Relaxed structures from a DFT study of AlH2F adsorbed on Al-terminated Al3Ti(110)

They can include metastable forms and reference structures, such as a clean host or a free molecule. Learned potentials proposed many of the starting structures, and made any amorphous part.

A slab (Al67FH2Ti18), relaxed in rev-vdW-DF2 with the first 48 atoms held:
88
Lattice="10.842 0 0 -2.7105 12.9145 0 0 0 25" pbc="T T F"
Al 1.355 2.152 6
Al 4.066 2.152 6
Al 6.776 2.152 6
Al 9.487 2.152 6
Al -1.355 6.457 6
Al 1.355 6.457 6
Al 4.066 6.457 6
Al 6.776 6.457 6
Al -1.355 10.762 6
Al 1.355 10.762 6
Al 4.066 10.762 6
Al 6.776 10.762 6
Al 0 0 7.355
Ti 2.711 0 7.355
Al 5.421 0 7.355
Ti 8.132 0 7.355
Ti 0 4.305 7.355
Al 2.71 4.305 7.355
Ti 5.421 4.305 7.355
Al 8.132 4.305 7.355
Al 0 8.61 7.355
Ti 2.711 8.61 7.355
Al 5.421 8.61 7.355
Ti 8.131 8.61 7.355
Al 1.355 2.152 8.71
Al 4.066 2.152 8.71
Al 6.776 2.152 8.71
Al 9.487 2.152 8.71
Al -1.355 6.457 8.71
Al 1.355 6.457 8.71
Al 4.066 6.457 8.71
Al 6.776 6.457 8.71
Al -1.355 10.762 8.71
Al 1.355 10.762 8.71
Al 4.066 10.762 8.71
Al 6.776 10.762 8.71
Ti 0 0 10.066
Al 2.711 0 10.066
Ti 5.421 0 10.066
Al 8.132 0 10.066
Al 0 4.305 10.066
Ti 2.71 4.305 10.066
Al 5.421 4.305 10.066
Ti 8.132 4.305 10.066
Ti 0 8.61 10.066
Al 2.711 8.61 10.066
Ti 5.421 8.61 10.066
Al 8.131 8.61 10.066
Al 6.779 2.15 11.381
Al 9.491 2.147 11.404
Al 1.359 2.152 11.386
Al 4.071 2.158 11.435
Al 4.075 6.446 11.434
Al -1.349 6.463 11.405
Al 1.359 6.459 11.384
Al 6.784 6.458 11.387
Al -1.358 10.764 11.412
Al 1.353 10.765 11.414
Al 4.061 10.762 11.412
Al 6.772 10.759 11.409
Ti 5.459 4.302 12.741
Ti 2.704 0.023 12.8
Ti 8.129 0.001 12.781
Ti 0.008 4.305 12.769
Ti 2.706 8.594 12.795
Ti 8.132 8.609 12.781
Al 2.725 4.308 12.908
Al 8.165 4.31 12.912
Al 5.416 0.039 13.017
Al -0.003 8.624 12.965
Al 5.418 8.579 13.021
Al 8.123 12.903 12.961
Al 1.321 2.144 14.024
Al 6.803 2.191 13.998
Al 6.815 6.444 14.011
Al 1.326 6.458 14.025
Al 9.483 2.159 14.058
Al -1.354 6.452 14.06
Al -1.354 10.768 14.068
Al 1.358 10.766 14.068
Al 4.06 10.758 14.063
Al 6.77 10.763 14.062
Al 4.028 2.181 14.19
Al 4.037 6.422 14.2
Al 5.226 4.401 15.511
H 4.069 5.761 15.819
F 4.12 2.95 15.913
H 6.2 4.564 16.766

A slab (Al67FH2Ti18), relaxed in rev-vdW-DF2 with the first 48 atoms held:
88
Lattice="10.842 0 0 -2.7105 12.9145 0 0 0 25" pbc="T T F"
Al 1.355 2.152 6
Al 4.066 2.152 6
Al 6.776 2.152 6
Al 9.487 2.152 6
Al -1.355 6.457 6
Al 1.355 6.457 6
Al 4.066 6.457 6
Al 6.776 6.457 6
Al -1.355 10.762 6
Al 1.355 10.762 6
Al 4.066 10.762 6
Al 6.776 10.762 6
Al 0 0 7.355
Ti 2.711 0 7.355
Al 5.421 0 7.355
Ti 8.132 0 7.355
Ti 0 4.305 7.355
Al 2.71 4.305 7.355
Ti 5.421 4.305 7.355
Al 8.132 4.305 7.355
Al 0 8.61 7.355
Ti 2.711 8.61 7.355
Al 5.421 8.61 7.355
Ti 8.131 8.61 7.355
Al 1.355 2.152 8.71
Al 4.066 2.152 8.71
Al 6.776 2.152 8.71
Al 9.487 2.152 8.71
Al -1.355 6.457 8.71
Al 1.355 6.457 8.71
Al 4.066 6.457 8.71
Al 6.776 6.457 8.71
Al -1.355 10.762 8.71
Al 1.355 10.762 8.71
Al 4.066 10.762 8.71
Al 6.776 10.762 8.71
Ti 0 0 10.066
Al 2.711 0 10.066
Ti 5.421 0 10.066
Al 8.132 0 10.066
Al 0 4.305 10.066
Ti 2.71 4.305 10.066
Al 5.421 4.305 10.066
Ti 8.132 4.305 10.066
Ti 0 8.61 10.066
Al 2.711 8.61 10.066
Ti 5.421 8.61 10.066
Al 8.131 8.61 10.066
Al 6.775 2.147 11.409
Al 9.489 2.148 11.409
Al 1.355 2.154 11.408
Al 4.066 2.154 11.411
Al 1.355 6.467 11.41
Al 4.068 6.462 11.414
Al 6.777 6.453 11.384
Al 9.483 6.453 11.38
Al -1.354 10.764 11.407
Al 1.357 10.764 11.393
Al 4.064 10.763 11.399
Al 6.775 10.764 11.409
Ti 2.711 0.002 12.789
Ti -0.007 4.307 12.77
Ti 5.429 4.312 12.78
Ti 2.71 8.605 12.777
Ti 8.132 8.608 12.768
Ti 5.423 12.908 12.789
Al 8.134 4.278 12.947
Al -0.012 8.581 12.933
Al 5.432 8.588 12.926
Al 0.001 0.001 12.974
Al 2.717 4.36 13.014
Al 2.713 12.907 12.986
Al 6.812 6.441 14.017
Al 9.452 6.446 14.016
Al 1.344 10.744 14.025
Al 4.076 10.73 14.033
Al 1.358 2.164 14.058
Al 4.07 2.164 14.062
Al 6.773 2.155 14.065
Al 9.492 2.157 14.063
Al 1.279 6.429 14.137
Al 4.146 6.45 14.147
Al -1.356 10.756 14.06
Al 6.779 10.753 14.063
Al 2.57 8.25 15.557
H 1.375 6.899 15.793
F 3.945 7.029 15.917
H 2.337 9.069 16.904

A slab (Al67FH2Ti18), relaxed in rev-vdW-DF2 with the first 48 atoms held:
88
Lattice="10.842 0 0 -2.7105 12.9145 0 0 0 25" pbc="T T F"
Al 1.355 2.152 6
Al 4.066 2.152 6
Al 6.776 2.152 6
Al 9.487 2.152 6
Al -1.355 6.457 6
Al 1.355 6.457 6
Al 4.066 6.457 6
Al 6.776 6.457 6
Al -1.355 10.762 6
Al 1.355 10.762 6
Al 4.066 10.762 6
Al 6.776 10.762 6
Al 0 0 7.355
Ti 2.711 0 7.355
Al 5.421 0 7.355
Ti 8.132 0 7.355
Ti 0 4.305 7.355
Al 2.71 4.305 7.355
Ti 5.421 4.305 7.355
Al 8.132 4.305 7.355
Al 0 8.61 7.355
Ti 2.711 8.61 7.355
Al 5.421 8.61 7.355
Ti 8.131 8.61 7.355
Al 1.355 2.152 8.71
Al 4.066 2.152 8.71
Al 6.776 2.152 8.71
Al 9.487 2.152 8.71
Al -1.355 6.457 8.71
Al 1.355 6.457 8.71
Al 4.066 6.457 8.71
Al 6.776 6.457 8.71
Al -1.355 10.762 8.71
Al 1.355 10.762 8.71
Al 4.066 10.762 8.71
Al 6.776 10.762 8.71
Ti 0 0 10.066
Al 2.711 0 10.066
Ti 5.421 0 10.066
Al 8.132 0 10.066
Al 0 4.305 10.066
Ti 2.71 4.305 10.066
Al 5.421 4.305 10.066
Ti 8.132 4.305 10.066
Ti 0 8.61 10.066
Al 2.711 8.61 10.066
Ti 5.421 8.61 10.066
Al 8.131 8.61 10.066
Al 1.355 2.151 11.394
Al 4.065 2.151 11.407
Al 6.777 2.151 11.409
Al 9.486 2.15 11.397
Al 1.358 6.45 11.412
Al 9.483 6.449 11.411
Al 4.069 6.462 11.385
Al 6.772 6.462 11.384
Al -1.355 10.762 11.41
Al 1.356 10.761 11.409
Al 4.064 10.766 11.409
Al 6.778 10.767 11.407
Ti 2.711 0.001 12.789
Ti 8.129 0.006 12.789
Ti -0.001 4.303 12.758
Ti 5.421 4.307 12.77
Ti 2.72 8.608 12.771
Ti 8.121 8.609 12.771
Al 2.718 4.335 12.933
Al 8.123 4.331 12.933
Al -0.001 0.014 12.989
Al 5.42 -0.001 12.974
Al -0.001 8.56 13.015
Al 5.421 8.634 12.951
Al 1.367 2.18 14.03
Al 9.472 2.179 14.034
Al 4.098 6.469 14.024
Al 6.745 6.467 14.022
Al 4.066 2.159 14.061
Al 6.774 2.16 14.064
Al -1.358 10.755 14.061
Al 1.353 10.753 14.06
Al 4.061 10.758 14.064
Al 6.782 10.759 14.062
Al 1.433 6.492 14.156
Al 9.41 6.488 14.154
Al 0.001 4.7 15.452
H -1.219 5.99 15.802
H 1.22 5.99 15.802
F 0.005 3.771 16.852

A slab (Al67FH2Ti18), relaxed in rev-vdW-DF2 with the first 48 atoms held:
88
Lattice="10.842 0 0 -2.7105 12.9145 0 0 0 25" pbc="T T F"
Al 1.355 2.152 6
Al 4.066 2.152 6
Al 6.776 2.152 6
Al 9.487 2.152 6
Al -1.355 6.457 6
Al 1.355 6.457 6
Al 4.066 6.457 6
Al 6.776 6.457 6
Al -1.355 10.762 6
Al 1.355 10.762 6
Al 4.066 10.762 6
Al 6.776 10.762 6
Al 0 0 7.355
Ti 2.711 0 7.355
Al 5.421 0 7.355
Ti 8.132 0 7.355
Ti 0 4.305 7.355
Al 2.71 4.305 7.355
Ti 5.421 4.305 7.355
Al 8.132 4.305 7.355
Al 0 8.61 7.355
Ti 2.711 8.61 7.355
Al 5.421 8.61 7.355
Ti 8.131 8.61 7.355
Al 1.355 2.152 8.71
Al 4.066 2.152 8.71
Al 6.776 2.152 8.71
Al 9.487 2.152 8.71
Al -1.355 6.457 8.71
Al 1.355 6.457 8.71
Al 4.066 6.457 8.71
Al 6.776 6.457 8.71
Al -1.355 10.762 8.71
Al 1.355 10.762 8.71
Al 4.066 10.762 8.71
Al 6.776 10.762 8.71
Ti 0 0 10.066
Al 2.711 0 10.066
Ti 5.421 0 10.066
Al 8.132 0 10.066
Al 0 4.305 10.066
Ti 2.71 4.305 10.066
Al 5.421 4.305 10.066
Ti 8.132 4.305 10.066
Ti 0 8.61 10.066
Al 2.711 8.61 10.066
Ti 5.421 8.61 10.066
Al 8.131 8.61 10.066
Al 6.772 2.15 11.412
Al 1.351 2.153 11.413
Al 4.061 2.151 11.415
Al 9.483 2.155 11.412
Al -1.352 6.458 11.383
Al 1.361 6.467 11.429
Al 4.072 6.455 11.382
Al 6.782 6.451 11.405
Al -1.353 10.763 11.382
Al 1.362 10.752 11.428
Al 4.073 10.764 11.385
Al 6.782 10.769 11.407
Ti 2.751 8.61 12.722
Ti 8.131 -0.001 12.783
Ti -0.007 4.325 12.795
Ti 5.42 4.305 12.781
Ti 8.14 8.61 12.771
Ti -0.006 12.897 12.795
Al 0.016 8.609 12.9
Al 5.454 8.611 12.914
Al 10.837 0.015 12.965
Al 2.71 4.326 13.023
Al 8.125 4.291 12.963
Al 2.709 12.891 13.022
Al 4.087 6.484 14.004
Al 9.452 6.456 14.023
Al 4.09 10.737 14.007
Al -1.39 10.765 14.023
Al 4.062 2.146 14.069
Al 1.359 2.152 14.069
Al 6.77 2.154 14.067
Al 9.489 2.158 14.069
Al 6.771 6.464 14.058
Al 6.771 10.757 14.062
Al 1.322 6.478 14.194
Al 1.323 10.739 14.191
Al 2.366 8.61 15.421
H 1.265 7.238 15.788
H 1.266 9.985 15.788
F 3.392 8.61 16.755

A slab (Al67FH2Ti18), relaxed in rev-vdW-DF2 with the first 48 atoms held:
88
Lattice="10.842 0 0 -2.7105 12.9145 0 0 0 25" pbc="T T F"
Al 1.355 2.152 6
Al 4.066 2.152 6
Al 6.776 2.152 6
Al 9.487 2.152 6
Al -1.355 6.457 6
Al 1.355 6.457 6
Al 4.066 6.457 6
Al 6.776 6.457 6
Al -1.355 10.762 6
Al 1.355 10.762 6
Al 4.066 10.762 6
Al 6.776 10.762 6
Al 0 0 7.355
Ti 2.711 0 7.355
Al 5.421 0 7.355
Ti 8.132 0 7.355
Ti 0 4.305 7.355
Al 2.71 4.305 7.355
Ti 5.421 4.305 7.355
Al 8.132 4.305 7.355
Al 0 8.61 7.355
Ti 2.711 8.61 7.355
Al 5.421 8.61 7.355
Ti 8.131 8.61 7.355
Al 1.355 2.152 8.71
Al 4.066 2.152 8.71
Al 6.776 2.152 8.71
Al 9.487 2.152 8.71
Al -1.355 6.457 8.71
Al 1.355 6.457 8.71
Al 4.066 6.457 8.71
Al 6.776 6.457 8.71
Al -1.355 10.762 8.71
Al 1.355 10.762 8.71
Al 4.066 10.762 8.71
Al 6.776 10.762 8.71
Ti 0 0 10.066
Al 2.711 0 10.066
Ti 5.421 0 10.066
Al 8.132 0 10.066
Al 0 4.305 10.066
Ti 2.71 4.305 10.066
Al 5.421 4.305 10.066
Ti 8.132 4.305 10.066
Ti 0 8.61 10.066
Al 2.711 8.61 10.066
Ti 5.421 8.61 10.066
Al 8.131 8.61 10.066
Al 4.061 2.15 11.385
Al 6.771 2.148 11.407
Al 9.481 2.149 11.383
Al 1.349 2.159 11.433
Al 1.345 6.446 11.436
Al 4.061 6.459 11.384
Al 6.769 6.462 11.403
Al 9.478 6.459 11.385
Al -1.352 10.764 11.414
Al 1.358 10.761 11.413
Al 4.067 10.759 11.411
Al 6.78 10.767 11.409
Ti -0.041 4.301 12.741
Ti 2.714 0.021 12.799
Ti 8.132 0.002 12.782
Ti 5.409 4.306 12.769
Ti 2.714 8.589 12.795
Ti 8.129 8.613 12.781
Al 2.693 4.311 12.907
Al 8.094 4.307 12.912
Al 0.003 0.043 13.014
Al 0 8.581 13.024
Al 5.423 8.623 12.963
Al 2.715 12.901 12.964
Al 4.097 2.143 14.023
Al 9.453 2.19 14.001
Al 9.446 6.444 14.008
Al 4.093 6.457 14.025
Al 6.775 2.157 14.062
Al 6.772 6.451 14.057
Al -1.352 10.774 14.065
Al 1.35 10.759 14.068
Al 4.06 10.757 14.067
Al 6.78 10.766 14.061
Al 1.389 2.186 14.187
Al 1.38 6.425 14.206
Al 0.184 4.4 15.51
H 1.345 5.761 15.822
F 1.295 2.949 15.911
H -0.79 4.562 16.764
